Relaxed structures: P-3m1 Cs2PtC2(10-10) on Fm-3m CeO2(110)

2 cells of Cs2PtC2(10-10) on 3 of CeO2(110), with [0001] along [001]; the film is strained by +4.3% and +2.0% in the plane and −2.7% along its normal. The learned potential PET-MAD placed the film on the substrate, for up to three pairs of terminations. DFT then relaxed up to 6 Å on each side of the interface, with the rest of the substrate held and the rest of the film rigid, and the same atoms of each slab alone.

The interface (20 C, 30 Ce, 20 Cs, 60 O and 10 Pt atoms), relaxed in r2SCAN+rVV10:
140
Lattice="0 5.4222 0 -11.5022 0 0 0 0 56" pbc="T T F"
O -7.668 1.415 7.368
O -3.834 1.415 7.368
O 0 1.415 7.368
O -7.677 3.987 7.373
O -3.842 3.987 7.373
O -0.008 3.987 7.373
Ce -9.584 2.706 7.497
Ce -5.75 2.706 7.497
Ce -1.916 2.706 7.497
Ce -7.668 5.419 9.132
Ce -3.833 5.419 9.132
Ce 0.001 5.419 9.132
O -9.583 1.36 9.243
O -5.748 1.36 9.243
O -1.915 1.36 9.243
O -9.585 4.057 9.244
O -5.751 4.057 9.244
O -1.917 4.057 9.244
O -7.668 1.354 11.16
O -3.833 1.354 11.16
O 0.001 1.354 11.16
Ce -9.585 2.711 11.204
Ce -5.751 2.711 11.204
Ce -1.917 2.711 11.204
O -7.669 4.06 11.159
O -3.835 4.06 11.159
O -0.001 4.06 11.159
Ce -7.668 0 13.068
Ce -3.834 0 13.068
Ce 0 0 13.068
O -9.585 1.355 13.068
O -5.751 1.355 13.068
O -1.917 1.355 13.068
O -9.585 4.067 13.068
O -5.751 4.067 13.068
O -1.917 4.067 13.068
O -7.668 1.355 14.985
O -3.834 1.355 14.985
O 0 1.355 14.985
Ce -9.585 2.711 14.985
Ce -5.751 2.711 14.985
Ce -1.917 2.711 14.985
O -7.668 4.067 14.985
O -3.834 4.067 14.985
O 0 4.067 14.985
Ce -7.668 0 16.902
Ce -3.834 0 16.902
Ce 0 0 16.902
O -9.585 1.355 16.902
O -5.751 1.355 16.902
O -1.917 1.355 16.902
O -9.585 4.067 16.902
O -5.751 4.067 16.902
O -1.917 4.067 16.902
O -7.668 1.355 18.819
O -3.834 1.355 18.819
O 0 1.355 18.819
Ce -9.585 2.711 18.819
Ce -5.751 2.711 18.819
Ce -1.917 2.711 18.819
O -7.668 4.067 18.819
O -3.834 4.067 18.819
O 0 4.067 18.819
O -9.602 1.351 20.729
O -5.734 1.351 20.728
O -9.604 4.067 20.73
O -5.732 4.067 20.731
Ce -7.668 5.42 20.679
Ce -3.82 5.421 20.725
Ce -0.015 5.421 20.724
O -1.917 1.354 20.757
O -1.917 4.066 20.756
O -7.668 1.351 22.589
O -7.668 4.06 22.588
O -11.498 1.341 22.693
O -3.839 1.342 22.692
Ce -9.602 2.705 22.695
Ce -5.734 2.706 22.695
O -3.832 4.075 22.698
O 0 4.075 22.696
Ce -1.917 2.706 22.783
Ce -7.668 5.413 24.317
O -9.533 1.29 24.505
O -5.803 1.291 24.505
O -9.532 4.116 24.51
O -5.805 4.117 24.51
Ce -11.436 5.413 24.492
Ce -3.9 5.416 24.493
O -1.919 1.269 24.565
O -1.913 4.119 24.601
Cs -7.666 2.673 26.636
Cs -1.911 2.623 26.999
Pt -10.522 0.666 27.977
Pt -4.803 0.661 27.97
C -10.501 2.743 28.023
C -4.825 2.738 28.017
C -10.516 4.023 28.009
C -4.808 4.018 28.003
Cs -7.658 5.101 29.628
Cs -1.908 5.178 29.665
Cs -10.522 2.575 31.219
Cs -4.782 2.575 31.216
Pt -7.616 1.188 32.809
Pt -1.865 1.188 32.809
C -7.664 3.259 32.805
C -1.913 3.259 32.805
C -7.566 4.533 32.816
C -1.815 4.533 32.816
Cs -10.462 5.141 34.376
Cs -4.711 5.141 34.376
Cs -7.629 2.646 35.996
Cs -1.878 2.646 35.996
Pt -10.492 1.188 37.56
Pt -4.741 1.188 37.56
C -10.539 3.259 37.556
C -4.788 3.259 37.556
C -10.441 4.533 37.567
C -4.69 4.533 37.567
Cs -7.586 5.141 39.127
Cs -1.835 5.141 39.127
Cs -10.505 2.646 40.748
Cs -4.753 2.646 40.748
Pt -7.616 1.188 42.312
Pt -1.865 1.188 42.312
C -7.664 3.259 42.308
C -1.913 3.259 42.308
C -7.566 4.533 42.318
C -1.815 4.533 42.318
Cs -10.462 5.141 43.879
Cs -4.711 5.141 43.879
Cs -7.578 2.649 45.449
Cs -1.827 2.649 45.449
Pt -10.465 1.507 47.06
Pt -4.714 1.507 47.06
C -10.461 3.571 47.063
C -4.71 3.571 47.063
C -10.463 4.851 47.052
C -4.712 4.851 47.052
Cs -7.58 5.121 48.559
Cs -1.829 5.121 48.559

The strained slab of P-3m1 Cs2PtC2(10-10) alone (20 C, 20 Cs and 10 Pt atoms), relaxed in r2SCAN+rVV10:
50
Lattice="0 5.4222 0 -11.5022 0 0 0 0 35.84" pbc="T T F"
Cs -7.672 2.514 6.955
Cs -1.92 2.508 6.953
Pt -10.545 0.795 8.394
Pt -4.794 0.802 8.394
C -10.546 2.865 8.392
C -4.794 2.873 8.391
C -10.546 4.147 8.385
C -4.794 4.155 8.384
Cs -7.664 5.036 10.015
Cs -1.914 5.03 10.015
Cs -10.528 2.544 11.593
Cs -4.777 2.549 11.593
Pt -7.615 1.172 13.166
Pt -1.863 1.172 13.166
C -7.662 3.243 13.162
C -1.911 3.243 13.162
C -7.564 4.517 13.173
C -1.813 4.517 13.173
Cs -10.46 5.125 14.733
Cs -4.709 5.125 14.733
Cs -7.627 2.631 16.353
Cs -1.876 2.631 16.353
Pt -10.49 1.172 17.917
Pt -4.739 1.172 17.917
C -10.537 3.243 17.913
C -4.786 3.243 17.913
C -10.44 4.517 17.924
C -4.689 4.517 17.924
Cs -7.585 5.125 19.484
Cs -1.833 5.125 19.484
Cs -10.503 2.631 21.104
Cs -4.752 2.631 21.104
Pt -7.615 1.172 22.668
Pt -1.863 1.172 22.668
C -7.662 3.243 22.665
C -1.911 3.243 22.665
C -7.564 4.517 22.675
C -1.813 4.517 22.675
Cs -10.46 5.125 24.236
Cs -4.709 5.125 24.236
Cs -7.577 2.633 25.806
Cs -1.826 2.633 25.806
Pt -10.463 1.491 27.417
Pt -4.712 1.491 27.417
C -10.46 3.555 27.42
C -4.709 3.555 27.42
C -10.461 4.836 27.409
C -4.71 4.836 27.409
Cs -7.579 5.105 28.916
Cs -1.828 5.105 28.916
